Relaxed structures from a DFT study of the (114)[1-10] symmetric tilt grain boundary in C11b MoSi2

They can include metastable forms and reference structures, such as a clean host or a free molecule. Learned potentials proposed many of the starting structures, and made any amorphous part.

One form of the boundary (MoSi2), relaxed in r2SCAN:
{"group": "P2_1", "cell": {"a": 4.528, "b": 24.034, "c": 6.396, "beta": 110.73}, "sites": [["Mo", "2a", 0.0673, 0.7202, 0.1592], ["Mo", "2a", 0.1014, 0.533, 0.2964], ["Mo", "2a", 0.1763, 0.3492, 0.4404], ["Mo", "2a", 0.1828, 0.9093, 0.2743], ["Mo", "2a", 0.2541, 0.0946, 0.4189], ["Mo", "2a", 0.3817, 0.655, 0.8702], ["Mo", "2a", 0.4585, 0.4715, 0.0098], ["Mo", "2a", 0.4799, 0.7869, 0.8557], ["Si", "2a", 0.029, 0.4298, 0.1504], ["Si", "2a", 0.0363, 0.8237, 0.9797], ["Si", "2a", 0.0432, 0.1155, 0.9916], ["Si", "2a", 0.1021, 0.7306, 0.5599], ["Si", "2a", 0.1112, 0.0116, 0.131], ["Si", "2a", 0.1825, 0.6342, 0.4409], ["Si", "2a", 0.2132, 0.1999, 0.2538], ["Si", "2a", 0.2437, 0.4493, 0.58], ["Si", "2a", 0.2652, 0.8108, 0.4243], ["Si", "2a", 0.3178, 0.5539, 0.7245], ["Si", "2a", 0.3266, 0.9921, 0.5612], ["Si", "2a", 0.3699, 0.271, 0.7387], ["Si", "2a", 0.3876, 0.37, 0.8691], ["Si", "2a", 0.3969, 0.172, 0.7107], ["Si", "2a", 0.3996, 0.8882, 0.7076], ["Si", "2a", 0.4702, 0.0721, 0.8488]]}

One form of the boundary (52 Mo and 104 Si atoms), relaxed in r2SCAN:
156
Lattice="11.32 5.9819 0 -2.264 5.9819 0 0 0 26.549" pbc="T T T"
Si 1.105 7.641 0.267
Si 5.625 7.637 0.268
Si 10.167 7.648 0.281
Si -1.157 4.24 0.75
Si 3.369 4.23 0.74
Si 7.893 4.238 0.748
Mo 1.104 0.814 1.244
Mo 3.365 6.793 1.237
Mo 7.898 6.788 1.245
Si 5.633 3.372 1.75
Si 1.111 3.379 1.765
Si 7.891 9.375 1.774
Si 1.111 5.942 2.235
Si 5.615 5.947 2.222
Si 10.158 5.938 2.243
Mo 3.383 2.518 2.731
Mo 5.641 8.491 2.734
Mo 10.152 8.495 2.759
Si 7.85 5.07 3.236
Si -1.146 5.069 3.282
Si 3.362 5.068 3.258
Si 7.88 7.65 3.62
Si 1.157 1.643 3.677
Si 3.389 7.607 3.689
Mo 5.63 4.215 4.148
Mo 1.114 4.207 4.173
Mo 7.867 10.231 4.199
Si 1.133 6.732 4.744
Si 10.32 6.767 4.705
Si 5.65 6.732 4.77
Si 3.38 3.437 5.243
Si 5.57 9.398 5.197
Si -1.168 3.413 5.295
Mo -1.086 5.934 5.717
Mo 3.387 5.936 5.729
Si 7.859 8.174 5.939
Si 1.139 2.465 6.002
Si 3.359 8.481 6.004
Si 8.808 5.499 6.219
Mo 10.223 7.614 7.14
Mo 1.133 7.719 7.162
Mo 5.609 7.729 7.151
Si 1.179 5.285 7.294
Si 5.529 5.288 7.404
Si 8.383 11.013 7.557
Si 7.905 8.532 8.209
Si 1.158 2.542 8.274
Si 3.408 8.544 8.275
Mo 7.924 6.001 8.559
Mo 3.394 6.051 8.636
Mo -1.043 6.041 8.678
Si -1.083 3.459 9.037
Si 3.412 3.513 9.022
Si 5.679 9.487 9.009
Si 5.679 6.85 9.571
Si 10.214 6.818 9.572
Si 1.181 6.86 9.606
Mo 1.159 4.303 10.076
Mo 5.669 4.314 10.072
Mo 7.964 10.279 10.084
Si 1.161 1.728 10.631
Si 3.425 7.717 10.62
Si 7.949 7.71 10.583
Si 7.945 5.149 11.01
Si 3.417 5.157 11.045
Si -1.097 5.151 11.057
Mo 3.422 2.617 11.573
Mo 5.691 8.594 11.554
Mo 10.213 8.582 11.559
Si 1.159 6.032 12.068
Si 5.693 6.034 12.055
Si 10.21 6.021 12.063
Si 1.155 3.456 12.535
Si 5.692 3.465 12.526
Si 7.952 9.432 12.535
Mo 3.425 6.882 13.044
Mo 7.953 6.879 13.038
Mo 1.157 0.897 13.061
Si 3.431 4.327 13.543
Si 7.951 4.323 13.542
Si -1.111 4.316 13.556
Si 1.163 7.726 14.022
Si 5.687 7.734 14.015
Si 10.213 7.724 14.024
Mo 1.158 5.176 14.519
Mo 5.691 5.171 14.511
Mo 7.952 11.15 14.519
Si 1.165 2.589 15.049
Si 3.423 8.592 15.024
Si 7.945 8.585 15.04
Si -1.102 6.026 15.518
Si 3.441 6.016 15.497
Si 7.945 6.022 15.51
Mo -1.096 3.468 16.034
Mo 3.415 3.473 16.008
Mo 5.673 9.446 16.006
Si 1.206 6.894 16.511
Si 5.694 6.895 16.533
Si 10.202 6.895 16.557
Si 1.176 4.314 16.895
Si 5.667 4.357 16.964
Si 7.899 10.321 16.951
Mo 3.426 7.749 17.423
Mo 7.942 7.757 17.447
Mo 1.189 1.733 17.473
Si -1.264 5.197 17.98
Si 3.406 5.232 18.044
Si 7.923 5.232 18.019
Si 3.486 2.566 18.472
Si 5.676 8.527 18.518
Si 10.224 8.55 18.57
Mo 5.669 6.028 19.004
Mo 10.142 6.03 18.991
Si 1.197 3.79 19.213
Si 5.697 3.482 19.279
Si 7.917 9.499 19.277
Si 0.248 6.465 19.493
Mo 3.447 4.235 20.426
Mo 7.923 4.244 20.437
Mo -1.167 4.35 20.414
Si 7.877 6.679 20.568
Si 3.527 6.676 20.679
Si 0.673 0.951 20.832
Si 1.151 3.432 21.483
Si 5.648 3.42 21.549
Si 7.898 9.422 21.549
Mo 1.132 5.963 21.834
Mo 5.662 5.913 21.911
Mo 10.099 5.923 21.952
Si 3.377 2.477 22.284
Si 5.644 8.451 22.296
Si 10.139 8.505 22.311
Si -1.158 5.146 22.847
Si 3.377 5.114 22.846
Si 7.875 5.104 22.88
Mo 3.387 7.65 23.346
Mo 1.092 1.685 23.359
Mo 7.897 7.661 23.35
Si 5.631 4.247 23.894
Si 1.107 4.253 23.857
Si 7.895 10.236 23.906
Si 1.111 6.814 24.284
Si 5.639 6.807 24.32
Si 10.153 6.813 24.331
Mo -1.157 3.382 24.833
Mo 3.365 3.37 24.829
Mo 5.634 9.347 24.847
Si -1.154 5.943 25.338
Si 3.363 5.929 25.329
Si 7.897 5.931 25.343
Si 1.104 2.532 25.81
Si 3.364 8.499 25.801
Si 7.901 8.508 25.81
Mo 1.103 5.085 26.312
Mo 5.631 5.082 26.318
Mo 7.899 11.066 26.336

One form of the boundary (MoSi2), relaxed in r2SCAN:
{"group": "P2_1", "cell": {"a": 4.528, "b": 24.035, "c": 6.396, "beta": 110.73}, "sites": [["Mo", "2a", 0.0673, 0.6592, 0.6593], ["Mo", "2a", 0.1012, 0.472, 0.7964], ["Mo", "2a", 0.1761, 0.2881, 0.9404], ["Mo", "2a", 0.183, 0.8483, 0.7742], ["Mo", "2a", 0.2544, 0.0335, 0.9188], ["Mo", "2a", 0.3814, 0.5939, 0.3703], ["Mo", "2a", 0.4583, 0.4104, 0.5098], ["Mo", "2a", 0.4802, 0.7258, 0.3557], ["Si", "2a", 0.0288, 0.3688, 0.6505], ["Si", "2a", 0.0365, 0.7626, 0.4798], ["Si", "2a", 0.0434, 0.0545, 0.4915], ["Si", "2a", 0.102, 0.6696, 0.06], ["Si", "2a", 0.1115, 0.9505, 0.6309], ["Si", "2a", 0.1823, 0.5731, 0.941], ["Si", "2a", 0.2133, 0.1388, 0.7537], ["Si", "2a", 0.2434, 0.3882, 0.0801], ["Si", "2a", 0.2653, 0.7498, 0.9242], ["Si", "2a", 0.3175, 0.4928, 0.2246], ["Si", "2a", 0.3268, 0.9311, 0.0611], ["Si", "2a", 0.3698, 0.2099, 0.2387], ["Si", "2a", 0.3873, 0.309, 0.3691], ["Si", "2a", 0.397, 0.111, 0.2106], ["Si", "2a", 0.3998, 0.8271, 0.2076], ["Si", "2a", 0.4704, 0.011, 0.3487]]}

One form of the boundary (MoSi2), relaxed in r2SCAN:
{"group": "P2_1", "cell": {"a": 4.528, "b": 24.035, "c": 6.396, "beta": 110.73}, "sites": [["Mo", "2a", 0.0912, 0.5735, 0.7743], ["Mo", "2a", 0.092, 0.7626, 0.6593], ["Mo", "2a", 0.1644, 0.3883, 0.9188], ["Mo", "2a", 0.1952, 0.9498, 0.7964], ["Mo", "2a", 0.2642, 0.1337, 0.9404], ["Mo", "2a", 0.3756, 0.6959, 0.3557], ["Mo", "2a", 0.4485, 0.5113, 0.4902], ["Mo", "2a", 0.4889, 0.8279, 0.3704], ["Si", "2a", 0.0194, 0.4712, 0.6309], ["Si", "2a", 0.0404, 0.283, 0.7537], ["Si", "2a", 0.0519, 0.8673, 0.5085], ["Si", "2a", 0.0567, 0.1591, 0.5202], ["Si", "2a", 0.1217, 0.053, 0.6505], ["Si", "2a", 0.159, 0.672, 0.9243], ["Si", "2a", 0.2344, 0.4907, 0.0611], ["Si", "2a", 0.2588, 0.8486, 0.9411], ["Si", "2a", 0.3078, 0.5946, 0.2076], ["Si", "2a", 0.3136, 0.3108, 0.2106], ["Si", "2a", 0.3366, 0.0335, 0.0801], ["Si", "2a", 0.3689, 0.2119, 0.2387], ["Si", "2a", 0.3783, 0.4107, 0.3487], ["Si", "2a", 0.407, 0.9289, 0.2246], ["Si", "2a", 0.458, 0.7522, 0.0601], ["Si", "2a", 0.4817, 0.1128, 0.3691]]}

One form of the boundary (34 Mo and 68 Si atoms), relaxed in r2SCAN:
102
Lattice="4.528 0 0 0 11.9639 0 0 0 26.2607" pbc="T T T"
Si 2.718 2.337 0.363
Si 0.447 8.331 0.371
Mo 2.72 4.886 0.863
Mo 0.445 10.882 0.868
Si 0.45 1.457 1.367
Si 2.712 7.455 1.378
Si 0.46 4.04 1.846
Si 2.703 10.038 1.866
Mo 0.452 6.596 2.324
Mo 2.715 0.622 2.353
Si 2.727 3.167 2.846
Si 0.432 9.141 2.852
Si 2.719 5.783 3.359
Si 0.429 11.722 3.357
Mo 0.47 2.288 3.832
Mo 2.699 8.33 3.818
Si 0.442 4.872 4.27
Si 2.676 10.879 4.39
Si 2.795 1.532 4.835
Si 0.431 7.473 4.895
Mo 2.736 4.008 5.285
Mo 0.403 10.015 5.315
Si 0.955 0.518 5.931
Si 2.698 6.655 5.935
Si 0.44 3.137 6.273
Si 2.603 9.178 6.288
Mo 0.44 5.683 6.6
Si 2.246 4.415 7.686
Si 4.357 10.448 7.684
Mo 1.825 1.926 8.019
Mo 3.984 7.958 8.063
Si 1.907 11.446 8.578
Si 4.059 5.474 8.792
Si 4.116 2.673 8.998
Si 1.769 8.74 8.982
Mo 4.122 0.208 9.607
Mo 1.802 6.203 9.591
Si 1.788 3.63 10.052
Si 4.05 9.629 10.057
Si 1.842 1.088 10.518
Si 4.043 7.11 10.56
Mo 4.073 4.488 11.049
Mo 1.812 10.473 11.017
Si 4.087 1.944 11.525
Si 1.8 7.94 11.53
Si 1.804 5.357 12.01
Si 4.083 11.346 12
Mo 1.821 2.793 12.516
Mo 4.073 8.782 12.527
Si 1.818 0.237 13.023
Si 4.07 6.21 13.03
Si 4.081 3.633 13.501
Si 1.81 9.627 13.494
Mo 4.083 1.082 13.998
Mo 1.808 7.077 13.993
Si 1.816 4.509 14.509
Si 4.078 10.507 14.497
Si 1.825 1.926 14.996
Si 4.068 7.924 14.977
Mo 4.076 5.367 15.454
Mo 1.813 11.342 15.483
Si 4.096 2.823 15.982
Si 1.801 8.797 15.976
Si 4.099 0.242 16.487
Si 1.809 6.181 16.49
Mo 1.829 3.633 16.948
Mo 4.058 9.675 16.962
Si 4.086 7.092 17.4
Si 1.852 1.085 17.52
Si 4.097 4.491 18.026
Si 1.733 10.432 17.966
Mo 4.125 1.949 18.445
Mo 1.792 7.955 18.415
Si 1.83 5.309 19.065
Si 3.573 11.446 19.061
Si 1.925 2.786 19.418
Si 4.088 8.826 19.403
Mo 4.088 6.281 19.73
Si 0.171 1.516 20.814
Si 2.282 7.549 20.816
Mo 2.703 10.038 21.149
Mo 0.544 4.006 21.194
Si 2.621 0.518 21.708
Si 0.469 6.49 21.922
Si 2.759 3.224 22.112
Si 0.412 9.291 22.128
Mo 2.726 5.761 22.721
Mo 0.406 11.756 22.737
Si 0.478 2.335 23.188
Si 2.74 8.334 23.183
Si 2.686 10.875 23.649
Si 0.485 4.854 23.691
Mo 2.716 1.491 24.147
Mo 0.455 7.476 24.18
Si 2.728 4.024 24.661
Si 0.441 10.02 24.656
Si 0.445 0.618 25.13
Si 2.724 6.607 25.14
Mo 2.707 9.171 25.647
Mo 0.455 3.182 25.657
Si 0.458 5.754 26.16
Si 2.71 11.727 26.154

One form of the boundary (46 Mo and 92 Si atoms), relaxed in r2SCAN:
138
Lattice="6.792 -5.9819 0 6.792 5.9819 0 0 0 23.5609" pbc="T T T"
Si 7.926 0.356 0.237
Si 3.381 0.38 0.255
Si 12.467 0.38 0.267
Mo 7.929 2.947 0.711
Mo 5.651 -3.036 0.797
Mo 3.402 2.95 0.769
Si 1.132 -0.472 1.264
Si 5.657 -0.464 1.275
Si 10.193 -0.47 1.28
Si 7.919 -3.895 1.735
Si 5.654 2.108 1.744
Si 10.198 2.102 1.751
Mo 3.397 -1.337 2.248
Mo 7.922 -1.331 2.242
Mo 5.661 4.651 2.263
Si 7.926 1.235 2.743
Si 5.662 -4.762 2.797
Si 3.393 1.235 2.756
Si 5.661 -2.188 3.21
Si 10.19 -2.196 3.183
Si 7.919 3.785 3.169
Mo 1.113 0.385 3.739
Mo 5.662 0.355 3.653
Mo 10.204 0.385 3.729
Si 7.913 -3.066 4.246
Si 5.662 2.875 4.242
Si 10.195 2.917 4.248
Si 3.371 -0.438 4.678
Si 7.948 -0.436 4.678
Si 12.452 -0.47 4.778
Mo 3.356 2.114 5.181
Mo 7.962 2.111 5.173
Mo 5.658 -3.968 5.475
Si 10.195 -1.378 5.538
Si 7.914 4.598 5.535
Si 5.658 -1.422 5.591
Si 8.001 -4.601 6.454
Si 10.104 1.379 6.458
Mo 5.659 3.717 6.625
Mo 3.359 -2.073 6.655
Mo 7.956 -2.072 6.653
Si 4.477 0.435 6.764
Si 6.839 0.438 6.759
Si 5.658 -2.66 7.746
Si 10.31 -1.273 7.813
Si 12.45 0.241 7.751
Si 7.799 4.706 7.814
Mo 3.285 2.193 8.116
Mo 8.028 2.193 8.119
Si 3.329 -0.414 8.667
Si 7.986 -0.413 8.663
Si 7.926 -3.006 9.091
Si 5.66 3.007 9.06
Si 10.18 2.977 9.092
Mo 1.134 0.462 9.615
Mo 5.659 0.526 9.611
Mo 10.183 0.464 9.613
Si 10.222 -2.099 10.116
Si 5.659 -1.975 10.081
Si 7.887 3.883 10.123
Si 5.659 -4.767 10.476
Si 3.382 1.34 10.543
Si 7.936 1.341 10.543
Mo 3.393 -1.245 11.062
Mo 7.922 -1.243 11.056
Mo 5.661 4.711 11.125
Si 7.907 -3.803 11.566
Si 5.659 2.176 11.55
Si 10.2 2.182 11.561
Si 1.117 -0.38 12.047
Si 5.658 -0.356 12.018
Si 10.203 -0.38 12.035
Mo 10.182 -2.95 12.549
Mo 5.655 -2.947 12.491
Mo 7.933 3.036 12.578
Si 12.452 0.472 13.045
Si 3.391 0.47 13.061
Si 7.927 0.464 13.055
Si 3.386 -2.102 13.532
Si 7.93 -2.108 13.525
Si 5.664 3.895 13.516
Mo 7.923 -4.651 14.044
Mo 5.662 1.331 14.023
Mo 10.187 1.337 14.028
Si 5.658 -1.235 14.523
Si 10.191 -1.235 14.536
Si 7.922 4.762 14.577
Si 5.665 -3.785 14.95
Si 3.394 2.196 14.964
Si 7.923 2.188 14.99
Mo 7.922 -0.355 15.433
Mo 3.38 -0.385 15.509
Mo 12.471 -0.385 15.519
Si 3.389 -2.917 16.028
Si 7.922 -2.875 16.023
Si 5.671 3.066 16.027
Si 5.636 0.436 16.458
Si 10.213 0.438 16.459
Si 1.132 0.47 16.559
Mo 5.622 -2.111 16.953
Mo 10.228 -2.114 16.962
Si 5.67 -4.598 17.315
Si 3.389 1.378 17.318
Mo 7.926 3.968 17.256
Si 7.926 1.422 17.372
Si 3.48 -1.379 18.239
Si 5.583 4.601 18.234
Mo 7.925 -3.717 18.405
Mo 5.628 2.072 18.433
Mo 10.225 2.073 18.436
Si 6.745 -0.438 18.539
Si 9.107 -0.435 18.545
Si 1.134 -0.241 19.531
Si 7.926 2.66 19.526
Si 5.785 -4.706 19.594
Si 3.274 1.273 19.593
Mo 5.556 -2.193 19.9
Mo 10.299 -2.193 19.897
Si 5.598 0.413 20.443
Si 10.255 0.414 20.447
Si 7.924 -3.007 20.841
Si 3.404 -2.977 20.872
Si 5.658 3.006 20.872
Mo 3.401 -0.464 21.394
Mo 7.925 -0.526 21.391
Mo 12.45 -0.462 21.396
Si 5.697 -3.883 21.903
Si 7.925 1.975 21.861
Si 3.362 2.099 21.896
Si 5.648 -1.341 22.323
Si 10.202 -1.34 22.324
Si 7.925 4.767 22.257
Mo 5.662 1.243 22.837
Mo 10.191 1.245 22.843
Mo 7.923 -4.711 22.905
Si 3.384 -2.182 23.342
Si 7.925 -2.176 23.331
Si 5.677 3.803 23.346

One form of the boundary (MoSi2), relaxed in r2SCAN:
{"group": "C222_1", "cell": {"a": 4.528, "b": 11.964, "c": 24.162}, "sites": [["Mo", "4a", 0.0826, 0, 0.5], ["Mo", "4b", 0, 0.4283, 0.25], ["Mo", "8c", 0.0772, 0.2858, 0.6223], ["Mo", "8c", 0.0828, 0.3564, 0.438], ["Mo", "8c", 0.1041, 0.0693, 0.3183], ["Si", "8c", 0.0406, 0.1401, 0.7017], ["Si", "8c", 0.0668, 0.2829, 0.3334], ["Si", "8c", 0.0812, 0.143, 0.4176], ["Si", "8c", 0.0816, 0.2133, 0.5204], ["Si", "8c", 0.0821, 0.4294, 0.5401], ["Si", "8c", 0.0849, 0.071, 0.601], ["Si", "8c", 0.0918, 0.4971, 0.3562], ["Si", "8c", 0.1559, 0.3578, 0.7167]]}

The boundary's supercell (48 Mo and 96 Si atoms), relaxed in r2SCAN:
144
Lattice="6.792 -5.9819 0 6.792 5.9819 0 0 0 24.0344" pbc="T T T"
Si 4.734 -2.625 0.187
Si 9.262 -2.625 0.187
Si 6.998 3.357 0.187
Mo 0.208 -0.058 0.683
Mo 4.736 -0.058 0.683
Mo 9.264 -0.058 0.683
Si 7 -3.47 1.217
Si 4.736 2.512 1.217
Si 9.264 2.512 1.217
Si 2.471 -0.9 1.684
Si 6.999 -0.9 1.684
Si 11.527 -0.901 1.684
Mo 2.469 1.64 2.177
Mo 6.997 1.64 2.177
Mo 11.525 1.64 2.177
Si 4.733 -1.75 2.685
Si 9.261 -1.75 2.685
Si 6.997 4.232 2.685
Si 7.003 -5.199 3.122
Si 4.738 0.783 3.122
Si 9.267 0.783 3.122
Mo 6.989 -2.636 3.621
Mo 4.725 3.346 3.622
Mo 9.253 3.346 3.621
Si 2.472 -0.122 4.234
Si 7 -0.122 4.235
Si 11.528 -0.121 4.234
Si 4.765 -3.445 4.544
Si 9.293 -3.445 4.544
Si 7.03 2.537 4.544
Mo 4.761 -0.864 5.121
Mo 9.289 -0.864 5.12
Mo 7.025 5.118 5.12
Si 6.791 -4.418 5.501
Si 4.526 1.564 5.501
Si 9.055 1.564 5.501
Si 3.725 -2.634 6.475
Si 8.254 -2.634 6.475
Si 5.989 3.348 6.474
Mo 2.209 0.951 6.722
Mo 6.737 0.951 6.722
Mo 11.265 0.951 6.722
Si 1.875 -1.519 7.211
Si 6.404 -1.519 7.211
Si 10.93 -1.519 7.211
Si 6.605 -4.252 7.881
Si 4.341 1.729 7.881
Si 8.869 1.73 7.881
Mo 4.289 -0.778 8.291
Mo 8.816 -0.777 8.291
Mo 6.553 5.204 8.291
Si 4.358 -3.346 8.792
Si 8.886 -3.346 8.792
Si 6.622 2.636 8.792
Si 2.052 0.049 9.24
Si 6.579 0.049 9.24
Si 11.107 0.049 9.24
Mo 6.591 -2.507 9.743
Mo 4.327 3.475 9.743
Mo 8.855 3.475 9.743
Si 6.586 -5.077 10.283
Si 4.323 0.905 10.283
Si 8.851 0.905 10.283
Si 4.329 -1.649 10.721
Si 8.857 -1.649 10.721
Si 6.593 4.333 10.721
Mo 2.054 1.772 11.222
Mo 6.582 1.772 11.222
Mo 11.11 1.772 11.222
Si 2.059 -0.784 11.737
Si 6.587 -0.784 11.737
Si 11.115 -0.784 11.737
Si 6.586 -3.357 12.204
Si 4.322 2.625 12.204
Si 8.85 2.625 12.204
Mo 4.32 0.058 12.701
Mo 8.848 0.058 12.701
Mo 13.376 0.058 12.701
Si 4.32 -2.512 13.234
Si 8.848 -2.512 13.234
Si 6.584 3.47 13.234
Si 2.057 0.9 13.701
Si 6.585 0.9 13.701
Si 11.113 0.9 13.701
Mo 2.059 -1.64 14.194
Mo 6.587 -1.64 14.194
Mo 11.115 -1.64 14.194
Si 6.587 -4.232 14.702
Si 4.323 1.75 14.702
Si 8.851 1.75 14.702
Si 4.317 -0.783 15.139
Si 8.846 -0.783 15.139
Si 6.581 5.199 15.139
Mo 4.331 -3.346 15.639
Mo 8.859 -3.346 15.639
Mo 6.595 2.636 15.639
Si 2.056 0.121 16.251
Si 6.584 0.122 16.252
Si 11.112 0.122 16.251
Si 6.554 -2.537 16.561
Si 4.291 3.445 16.561
Si 8.818 3.445 16.561
Mo 6.559 -5.118 17.137
Mo 4.295 0.864 17.137
Mo 8.823 0.864 17.138
Si 4.529 -1.564 17.518
Si 9.058 -1.564 17.519
Si 6.793 4.418 17.518
Si 7.595 -3.348 18.492
Si 5.33 2.634 18.492
Si 9.859 2.634 18.493
Mo 2.319 -0.951 18.739
Mo 6.847 -0.951 18.74
Mo 11.375 -0.951 18.739
Si 2.654 1.519 19.228
Si 7.18 1.519 19.228
Si 11.709 1.519 19.228
Si 4.715 -1.73 19.898
Si 9.243 -1.729 19.898
Si 6.979 4.252 19.898
Mo 7.031 -5.204 20.308
Mo 4.768 0.777 20.308
Mo 9.295 0.778 20.308
Si 6.962 -2.636 20.809
Si 4.698 3.346 20.809
Si 9.226 3.346 20.809
Si 2.477 -0.049 21.257
Si 7.005 -0.049 21.257
Si 11.532 -0.049 21.257
Mo 4.729 -3.475 21.761
Mo 9.257 -3.475 21.761
Mo 6.993 2.507 21.76
Si 4.733 -0.905 22.3
Si 9.261 -0.905 22.3
Si 6.998 5.077 22.3
Si 6.991 -4.333 22.738
Si 4.727 1.649 22.738
Si 9.255 1.649 22.738
Mo 2.474 -1.772 23.24
Mo 7.002 -1.772 23.24
Mo 11.53 -1.772 23.24
Si 2.469 0.784 23.754
Si 6.997 0.784 23.754
Si 11.525 0.784 23.754

The cleaved cell (16 Mo and 32 Si atoms), relaxed in r2SCAN:
48
Lattice="4.528 0 0 -2.264 5.9819 0 0 0 37.0344" pbc="T T F"
Mo 2.081 0.807 6.944
Si -0.184 4.32 7.309
Si -0.183 1.743 7.635
Mo 2.081 5.186 8.289
Si 2.08 2.632 8.638
Si 2.08 0.031 9.26
Mo -0.184 3.449 9.737
Si -0.184 0.903 10.189
Si 2.08 4.308 10.679
Mo 2.08 1.755 11.214
Si -0.184 5.169 11.704
Si -0.183 2.598 12.178
Mo 4.343 0.044 12.681
Si 2.078 3.456 13.202
Si 2.078 0.891 13.663
Mo -0.183 4.329 14.185
Si -0.184 1.738 14.673
Si 2.075 5.191 15.105
Mo 2.09 2.622 15.628
Si 2.081 0.11 16.217
Si -0.216 3.434 16.53
Mo -0.212 0.853 17.12
Si 2.3 4.415 17.487
Si 0.854 2.626 18.442
Mo 0.092 5.019 18.719
Si 2.691 1.506 19.203
Si 2.486 4.237 19.866
Mo 0.279 0.765 20.28
Si 0.209 3.332 20.778
Si 0.252 5.92 21.229
Mo 2.502 2.493 21.732
Si 2.509 5.066 22.271
Si 0.239 1.635 22.704
Mo 0.249 4.197 23.211
Si 2.508 0.775 23.734
Si 2.512 3.347 24.192
Mo -2.018 5.907 24.696
Si 0.249 2.486 25.203
Si 0.248 5.057 25.693
Mo 2.509 1.636 26.167
Si 2.509 4.193 26.699
Si 0.263 0.769 27.137
Mo 0.249 3.322 27.653
Si 0.236 5.944 28.188
Si 2.437 2.555 28.683
Mo 2.521 5.056 29.102
Si -0.122 1.489 29.485
Si 0.243 4.473 30.09

The cleaved cell (16 Mo and 32 Si atoms, net moment 0.8 μB), relaxed in r2SCAN with forces of up to 0.10 eV/Å left:
48
Lattice="4.528 0 0 -2.264 5.9819 0 0 0 37.0344" pbc="T T F"
Si 1.723 3.325 7.057
Mo 2.038 0.952 7.441
Si -0.287 4.432 7.822
Si -0.232 1.761 8.232
Mo 2.042 5.194 8.819
Si 2.068 2.609 9.358
Si 2.046 0.064 9.796
Mo -0.218 3.486 10.273
Si -0.216 0.935 10.773
Si 2.05 4.348 11.244
Mo 2.047 1.78 11.78
Si -0.215 5.205 12.267
Si -0.215 2.628 12.738
Mo 4.312 0.068 13.236
Si 2.047 3.479 13.769
Si 2.048 0.907 14.235
Mo -0.213 4.35 14.738
Si -0.213 1.759 15.235
Si 2.046 5.21 15.668
Mo 2.061 2.643 16.184
Si 2.052 0.13 16.782
Si -0.244 3.452 17.093
Mo -0.239 0.871 17.678
Si 2.268 4.431 18.051
Si 0.82 2.643 19.012
Mo 0.057 5.037 19.275
Si 2.659 1.523 19.767
Si 2.455 4.253 20.429
Mo 0.246 0.782 20.84
Si 0.177 3.349 21.343
Si 0.22 5.937 21.794
Mo 2.471 2.511 22.293
Si 2.479 5.08 22.832
Si 0.208 1.652 23.269
Mo 0.22 4.215 23.772
Si 2.478 0.793 24.296
Si 2.482 3.36 24.756
Mo -2.048 5.927 25.249
Si 0.22 2.515 25.788
Si 0.217 5.084 26.261
Mo 2.482 1.653 26.749
Si 2.481 4.215 27.235
Si 0.241 0.778 27.676
Mo 0.215 3.359 28.201
Si 0.206 5.91 28.802
Si 2.414 2.597 29.206
Mo 2.479 5.103 29.589
Si -0.104 1.495 29.978
